Relaxed structures from a DFT study of N on C's site at the Si core of the Lomer edge dislocation in SiC (F-43m)

They can include metastable forms and reference structures, such as a clean host or a free molecule. Learned potentials proposed many of the starting structures, and made any amorphous part.

The defect in the perfect supercell (C287NSi288), relaxed in r2SCAN:
576
Lattice="16.0065 -15.0911 0 16.0065 15.0911 0 0 0 12.3218" pbc="T T T"
C 16.006 -13.205 0
Si 17.786 -12.576 0
C 12.449 -10.691 0
C 17.785 -10.689 0
Si 14.228 -10.061 0
Si 19.564 -10.061 0
C 8.893 -8.176 0
C 14.228 -8.175 0
C 19.565 -8.173 -0.001
Si 10.671 -7.545 0
Si 16.006 -7.545 0
Si 21.342 -7.546 0.001
C 10.671 -5.66 0
C 16.008 -5.659 -0.001
Si 7.114 -5.031 0
Si 12.45 -5.03 0
Si 17.785 -5.03 -0.001
Si 23.117 -5.035 0.004
C 7.114 -3.144 0
C 12.45 -3.144 0
C 17.787 -3.144 -0.001
Si 3.557 -2.515 0
Si 8.892 -2.515 0
Si 14.228 -2.515 0
Si 19.562 -2.514 -0.001
Si 24.887 -2.506 0.021
C 3.556 -0.629 0
C 8.892 -0.629 0
C 14.228 -0.628 0
C 19.564 -0.629 -0.001
C 30.231 -0.63 0
Si 0.002 0.001 0.001
Si 5.336 0 0
Si 10.671 0 -0.001
Si 16.006 0.001 0
Si 21.338 0.003 0.001
Si 26.68 0.004 0.005
C 5.335 1.887 0
C 10.671 1.887 -0.001
C 16.006 1.887 0
C 21.342 1.886 0
C 26.677 1.883 0
Si 7.114 2.515 -0.001
Si 12.449 2.515 0
Si 17.784 2.516 0
Si 23.119 2.516 0
Si 28.457 2.516 0.002
C 7.114 4.403 -0.001
C 12.449 4.404 -0.001
C 17.785 4.402 0
C 23.121 4.399 0
Si 8.892 5.029 0
Si 14.228 5.03 0
Si 19.563 5.031 0
Si 24.899 5.031 0.001
C 8.892 6.921 -0.001
C 14.228 6.918 0
C 19.564 6.916 0
Si 16.008 7.545 0
Si 21.342 7.545 0.001
C 16.006 9.432 0
C 21.342 9.431 0
Si 12.455 10.057 -0.001
Si 17.786 10.06 0
C 17.783 11.947 0
Si 15.119 -12.575 1.541
C 15.117 -10.69 1.54
C 20.453 -10.689 1.54
Si 11.561 -10.06 1.541
Si 16.896 -10.06 1.54
C 11.561 -8.175 1.54
C 16.897 -8.174 1.54
C 22.231 -8.174 1.54
Si 8.004 -7.546 1.54
Si 13.339 -7.545 1.54
Si 18.674 -7.546 1.54
C 8.003 -5.66 1.54
C 13.339 -5.659 1.54
C 18.676 -5.659 1.539
C 24.01 -5.659 1.54
Si 9.782 -5.03 1.54
Si 15.118 -5.03 1.54
Si 20.453 -5.032 1.54
Si 25.785 -5.035 1.545
C 4.445 -3.144 1.54
C 9.782 -3.144 1.54
C 15.119 -3.144 1.54
C 20.46 -3.144 1.536
C 25.791 -3.146 1.523
Si 6.225 -2.516 1.54
Si 11.56 -2.515 1.54
Si 16.896 -2.515 1.54
Si 22.234 -2.513 1.542
Si 27.57 -2.51 1.545
C 0.887 -0.629 1.54
C 6.224 -0.629 1.54
C 11.56 -0.628 1.54
C 16.896 -0.628 1.54
C 22.233 -0.63 1.538
C 27.567 -0.628 1.541
Si 2.668 0 1.54
Si 8.003 0 1.54
Si 13.338 0 1.54
Si 18.673 0.001 1.54
Si 24.008 -0.003 1.543
Si 29.348 0.003 1.543
C 2.667 1.886 1.54
C 8.003 1.887 1.54
C 13.338 1.888 1.54
C 18.674 1.886 1.54
C 24.012 1.88 1.537
C 29.345 1.886 1.541
Si 4.446 2.514 1.54
Si 9.781 2.515 1.54
Si 15.117 2.515 1.54
Si 20.452 2.516 1.541
Si 25.79 2.516 1.542
C 9.781 4.404 1.539
C 15.117 4.402 1.54
C 20.453 4.401 1.54
C 25.789 4.4 1.54
Si 6.224 5.029 1.54
Si 11.559 5.031 1.538
Si 16.896 5.03 1.54
Si 22.231 5.03 1.541
C 11.558 6.924 1.537
C 16.895 6.917 1.54
C 22.232 6.915 1.541
Si 8.001 7.542 1.542
Si 13.34 7.545 1.54
Si 18.675 7.545 1.541
C 13.336 9.434 1.539
C 18.674 9.432 1.541
Si 15.118 10.06 1.54
Si 20.453 10.06 1.541
C 15.11 11.947 1.538
Si 16.895 12.576 1.539
C 16.006 -13.205 3.081
Si 17.786 -12.576 3.081
C 12.45 -10.69 3.081
C 17.785 -10.69 3.08
Si 14.229 -10.06 3.081
Si 19.563 -10.061 3.08
C 8.893 -8.176 3.081
C 14.229 -8.174 3.08
C 19.564 -8.174 3.08
Si 10.671 -7.545 3.081
Si 16.007 -7.545 3.08
Si 21.34 -7.547 3.08
C 10.671 -5.659 3.08
C 16.008 -5.659 3.08
C 21.342 -5.66 3.08
Si 7.114 -5.031 3.081
Si 12.45 -5.03 3.08
Si 17.785 -5.03 3.08
Si 23.117 -5.032 3.082
C 7.113 -3.144 3.081
C 12.45 -3.144 3.08
C 17.789 -3.144 3.079
C 23.123 -3.145 3.079
C 28.453 -3.143 3.079
Si 3.556 -2.515 3.08
Si 8.892 -2.516 3.08
Si 14.228 -2.514 3.08
Si 19.565 -2.514 3.079
Si 24.895 -2.513 3.081
C 3.556 -0.629 3.08
C 8.892 -0.629 3.08
C 14.228 -0.628 3.08
C 19.565 -0.629 3.079
C 24.901 -0.631 3.079
C 30.234 -0.628 3.081
Si 0.001 0.001 3.081
Si 5.335 -0.001 3.08
Si 10.671 0 3.08
Si 16.006 0.001 3.08
Si 21.341 0.001 3.081
Si 26.679 0.004 3.083
C 5.335 1.886 3.08
C 10.67 1.888 3.08
C 16.006 1.887 3.08
C 21.343 1.885 3.08
C 26.678 1.886 3.081
Si 7.114 2.514 3.08
Si 12.448 2.516 3.079
Si 17.784 2.516 3.08
Si 23.121 2.514 3.08
Si 28.457 2.517 3.081
C 7.114 4.402 3.08
C 12.448 4.405 3.079
C 17.785 4.402 3.081
C 23.122 4.399 3.08
Si 8.891 5.029 3.08
Si 14.227 5.031 3.08
Si 19.563 5.03 3.081
Si 24.899 5.03 3.081
C 8.892 6.917 3.08
C 14.227 6.919 3.08
C 19.563 6.916 3.081
Si 10.669 7.545 3.081
Si 16.006 7.546 3.08
Si 21.342 7.545 3.081
C 10.67 9.434 3.079
C 16.004 9.433 3.08
C 21.342 9.431 3.081
Si 12.449 10.061 3.08
Si 17.785 10.061 3.081
C 17.782 11.947 3.08
Si 14.228 12.578 3.081
Si 15.119 -12.575 4.621
C 15.118 -10.689 4.621
C 20.452 -10.69 4.62
Si 11.561 -10.059 4.621
Si 16.896 -10.06 4.621
C 11.561 -8.175 4.621
C 16.896 -8.174 4.62
C 22.231 -8.175 4.62
Si 8.004 -7.546 4.621
Si 13.339 -7.545 4.621
Si 18.674 -7.546 4.62
C 8.003 -5.66 4.621
C 13.34 -5.659 4.62
C 18.675 -5.659 4.62
C 24.009 -5.659 4.62
Si 9.782 -5.031 4.621
Si 15.118 -5.03 4.62
Si 20.452 -5.031 4.62
Si 25.786 -5.032 4.62
C 4.444 -3.144 4.621
C 9.782 -3.144 4.621
C 15.12 -3.144 4.62
C 20.455 -3.144 4.62
C 25.789 -3.145 4.62
Si 6.224 -2.516 4.621
Si 11.56 -2.515 4.62
Si 16.898 -2.515 4.62
Si 22.23 -2.515 4.62
Si 27.568 -2.512 4.621
C 0.888 -0.629 4.621
C 6.224 -0.629 4.621
C 11.56 -0.628 4.62
C 16.897 -0.629 4.62
C 22.233 -0.63 4.621
C 27.567 -0.629 4.621
Si 2.668 0 4.621
Si 8.003 -0.001 4.621
Si 13.338 0.001 4.62
Si 18.674 0 4.62
Si 24.009 0.001 4.621
Si 29.347 0.002 4.621
C 2.667 1.886 4.621
C 8.003 1.887 4.62
C 13.338 1.889 4.62
C 18.675 1.886 4.62
C 24.011 1.884 4.621
C 29.346 1.887 4.621
Si 4.446 2.514 4.621
Si 9.781 2.514 4.62
Si 15.117 2.516 4.62
Si 20.453 2.515 4.621
Si 25.789 2.517 4.621
C 9.781 4.402 4.62
C 15.116 4.403 4.62
C 20.453 4.4 4.621
C 25.789 4.401 4.621
Si 6.224 5.029 4.62
Si 11.559 5.03 4.62
Si 16.895 5.03 4.621
Si 22.232 5.028 4.621
C 11.559 6.919 4.62
C 16.895 6.918 4.621
C 22.232 6.915 4.621
Si 8.002 7.543 4.62
Si 13.338 7.545 4.62
Si 18.674 7.545 4.621
C 13.336 9.434 4.621
C 18.673 9.432 4.621
Si 15.117 10.061 4.621
Si 20.453 10.06 4.621
C 15.115 11.947 4.621
Si 16.895 12.576 4.621
C 16.006 -13.205 6.161
Si 17.786 -12.576 6.161
C 12.45 -10.69 6.161
C 17.785 -10.69 6.161
Si 14.229 -10.06 6.161
Si 19.563 -10.061 6.16
C 8.893 -8.176 6.161
C 14.229 -8.174 6.161
C 19.564 -8.174 6.16
Si 10.671 -7.545 6.161
Si 16.007 -7.545 6.161
Si 21.34 -7.547 6.16
C 10.671 -5.66 6.161
C 16.008 -5.659 6.161
C 21.342 -5.66 6.16
Si 7.114 -5.031 6.161
Si 12.45 -5.03 6.161
Si 17.785 -5.03 6.16
Si 23.117 -5.033 6.158
C 7.113 -3.144 6.161
C 12.45 -3.144 6.16
C 17.788 -3.144 6.161
C 23.123 -3.145 6.162
C 28.453 -3.144 6.162
Si 3.556 -2.515 6.162
Si 8.892 -2.515 6.161
Si 14.228 -2.515 6.16
Si 19.565 -2.514 6.161
Si 24.895 -2.512 6.16
C 3.556 -0.629 6.161
C 8.892 -0.629 6.161
C 14.228 -0.628 6.16
C 19.565 -0.629 6.161
C 24.901 -0.631 6.162
C 30.234 -0.629 6.161
Si 0.001 0.001 6.161
Si 5.335 -0.001 6.161
Si 10.671 0 6.16
Si 16.006 0 6.16
Si 21.341 0.001 6.16
Si 26.679 0.003 6.159
C 5.335 1.886 6.161
C 10.67 1.888 6.161
C 16.006 1.887 6.16
C 21.343 1.885 6.162
C 26.678 1.886 6.161
Si 7.113 2.514 6.16
Si 12.448 2.516 6.161
Si 17.784 2.516 6.16
Si 23.12 2.513 6.162
Si 28.457 2.518 6.161
C 7.114 4.402 6.16
C 12.448 4.405 6.161
C 17.785 4.402 6.161
C 23.122 4.398 6.162
Si 8.891 5.029 6.16
Si 14.227 5.031 6.161
Si 19.563 5.03 6.161
Si 24.899 5.03 6.161
C 8.892 6.917 6.16
C 14.226 6.919 6.161
C 19.564 6.916 6.161
Si 10.669 7.544 6.16
Si 16.006 7.546 6.161
Si 21.342 7.545 6.161
C 10.669 9.434 6.162
C 16.004 9.433 6.161
C 21.342 9.431 6.161
Si 12.449 10.061 6.161
Si 17.785 10.061 6.161
C 17.781 11.947 6.162
Si 14.228 12.578 6.16
Si 15.119 -12.575 7.701
C 15.117 -10.69 7.701
C 20.453 -10.689 7.701
Si 11.561 -10.061 7.701
Si 16.896 -10.06 7.701
C 11.561 -8.175 7.702
C 16.896 -8.174 7.701
C 22.231 -8.174 7.7
Si 8.004 -7.546 7.701
Si 13.339 -7.545 7.701
Si 18.674 -7.546 7.7
C 8.003 -5.66 7.701
C 13.339 -5.659 7.701
C 18.676 -5.659 7.701
C 24.009 -5.66 7.7
Si 9.782 -5.03 7.701
Si 15.117 -5.03 7.701
Si 20.452 -5.032 7.699
Si 25.784 -5.035 7.696
C 4.445 -3.145 7.701
C 9.782 -3.144 7.701
C 15.118 -3.144 7.701
C 20.459 -3.144 7.704
C 25.791 -3.146 7.718
Si 6.225 -2.516 7.701
Si 11.56 -2.515 7.701
Si 16.896 -2.515 7.701
Si 22.233 -2.513 7.698
Si 27.569 -2.51 7.696
C 0.887 -0.629 7.702
C 6.224 -0.629 7.701
C 11.56 -0.628 7.701
C 16.896 -0.629 7.701
C 22.233 -0.63 7.703
C 27.567 -0.629 7.701
Si 2.668 0 7.701
Si 8.003 0 7.701
Si 13.338 0 7.701
Si 18.673 0.001 7.7
Si 24.008 -0.003 7.699
Si 29.348 0.003 7.699
C 2.667 1.886 7.701
C 8.003 1.887 7.701
C 13.338 1.888 7.701
C 18.674 1.886 7.701
C 24.012 1.88 7.705
C 29.345 1.886 7.701
Si 4.446 2.514 7.701
Si 9.781 2.515 7.701
Si 15.117 2.515 7.7
Si 20.452 2.516 7.701
Si 25.789 2.516 7.701
C 9.781 4.404 7.701
C 15.117 4.402 7.701
C 20.453 4.401 7.701
C 25.789 4.399 7.702
Si 6.224 5.029 7.7
Si 11.559 5.031 7.702
Si 16.896 5.03 7.701
Si 22.231 5.03 7.702
C 11.558 6.924 7.703
C 16.895 6.917 7.701
C 22.232 6.915 7.702
Si 8.001 7.542 7.698
Si 13.34 7.545 7.702
Si 18.675 7.545 7.701
C 13.336 9.434 7.703
C 18.674 9.432 7.701
Si 15.118 10.06 7.702
Si 20.453 10.06 7.701
C 15.11 11.947 7.704
Si 16.895 12.576 7.703
C 16.005 -13.205 9.242
Si 17.785 -12.576 9.242
C 12.449 -10.691 9.242
C 17.785 -10.689 9.241
Si 14.228 -10.06 9.242
Si 19.564 -10.061 9.241
C 8.893 -8.176 9.242
C 14.228 -8.175 9.241
C 19.565 -8.173 9.241
Si 10.671 -7.545 9.242
Si 16.006 -7.545 9.241
Si 21.341 -7.547 9.239
C 10.671 -5.66 9.241
C 16.007 -5.659 9.241
C 21.345 -5.658 9.241
Si 7.114 -5.031 9.242
Si 12.45 -5.03 9.241
Si 17.785 -5.03 9.241
Si 23.117 -5.035 9.236
C 7.114 -3.144 9.241
C 12.45 -3.144 9.241
C 17.787 -3.144 9.241
C 28.436 -3.145 9.248
Si 3.557 -2.515 9.242
Si 8.892 -2.515 9.241
Si 14.228 -2.515 9.241
Si 19.562 -2.514 9.241
Si 24.886 -2.507 9.22
C 3.556 -0.629 9.242
C 8.892 -0.629 9.241
C 14.228 -0.628 9.241
C 19.564 -0.629 9.241
C 30.231 -0.63 9.242
Si 0.002 0.001 9.242
Si 5.336 0 9.241
Si 10.671 0 9.241
Si 16.006 0 9.241
Si 21.338 0.002 9.241
Si 26.681 0.004 9.236
C 5.335 1.887 9.241
C 10.671 1.887 9.241
C 16.006 1.887 9.241
C 21.342 1.886 9.242
C 26.677 1.883 9.242
Si 7.114 2.515 9.241
Si 12.449 2.515 9.241
Si 17.784 2.516 9.241
Si 23.119 2.516 9.242
Si 28.457 2.516 9.241
C 7.114 4.403 9.241
C 12.449 4.404 9.241
C 17.785 4.402 9.241
C 23.121 4.399 9.242
Si 8.892 5.029 9.241
Si 14.228 5.03 9.241
Si 19.563 5.031 9.241
Si 24.899 5.03 9.242
C 8.892 6.921 9.241
C 14.228 6.917 9.241
C 19.564 6.916 9.242
Si 10.668 7.544 9.244
Si 16.008 7.545 9.241
Si 21.342 7.545 9.242
C 16.006 9.432 9.242
C 21.342 9.431 9.242
C 10.666 9.45 9.248
Si 12.454 10.057 9.242
Si 17.786 10.06 9.242
C 17.783 11.947 9.242
Si 14.229 12.579 9.245
C 23.136 -3.147 9.253
C 24.907 -0.643 9.254
Si 15.117 -12.577 10.782
C 15.116 -10.692 10.782
C 20.454 -10.687 10.781
Si 11.561 -10.06 10.782
Si 16.896 -10.061 10.781
C 11.56 -8.175 10.782
C 16.896 -8.175 10.781
C 22.235 -8.167 10.781
Si 8.004 -7.546 10.782
Si 13.339 -7.546 10.781
Si 18.674 -7.546 10.781
C 8.003 -5.66 10.782
C 13.339 -5.659 10.781
C 18.676 -5.659 10.781
C 24.018 -5.64 10.781
Si 25.788 -5.055 10.78
Si 9.782 -5.031 10.782
Si 15.117 -5.03 10.781
Si 20.452 -5.031 10.781
C 4.445 -3.144 10.782
C 9.782 -3.144 10.781
C 15.118 -3.144 10.781
C 20.456 -3.144 10.781
N 25.788 -3.144 10.782
Si 6.225 -2.516 10.782
Si 11.56 -2.515 10.781
Si 16.896 -2.514 10.781
Si 22.226 -2.51 10.781
Si 27.59 -2.507 10.782
C 0.888 -0.629 10.782
C 6.224 -0.629 10.782
C 11.56 -0.628 10.781
C 16.896 -0.628 10.781
C 22.231 -0.629 10.781
C 27.552 -0.643 10.781
Si 2.669 0 10.782
Si 8.003 0 10.781
Si 13.338 0 10.781
Si 18.672 0.001 10.781
Si 24.003 0.004 10.782
Si 29.348 -0.003 10.782
C 2.668 1.887 10.782
C 8.003 1.887 10.781
C 13.338 1.887 10.781
C 18.674 1.886 10.781
C 24.011 1.883 10.782
C 29.34 1.88 10.782
Si 4.447 2.516 10.781
Si 9.781 2.514 10.781
Si 15.117 2.515 10.781
Si 20.451 2.516 10.782
Si 25.788 2.516 10.782
C 9.781 4.404 10.781
C 15.117 4.402 10.781
C 20.453 4.401 10.782
C 25.788 4.399 10.782
Si 6.226 5.031 10.781
Si 11.56 5.029 10.781
Si 16.896 5.03 10.781
Si 22.231 5.03 10.782
C 11.56 6.921 10.781
C 16.896 6.917 10.782
C 22.232 6.915 10.782
Si 8.007 7.544 10.781
Si 13.342 7.542 10.781
Si 18.675 7.545 10.782
C 13.338 9.432 10.781
C 18.674 9.432 10.782
Si 15.121 10.059 10.782
Si 20.454 10.06 10.782
C 15.113 11.946 10.782
Si 16.897 12.576 10.782
C 21.345 -5.658 12.32
C 23.137 -3.147 12.309
C 28.437 -3.146 12.315
C 24.906 -0.642 12.31
Si 10.668 7.544 12.318
C 10.666 9.451 12.315
Si 14.229 12.579 12.319
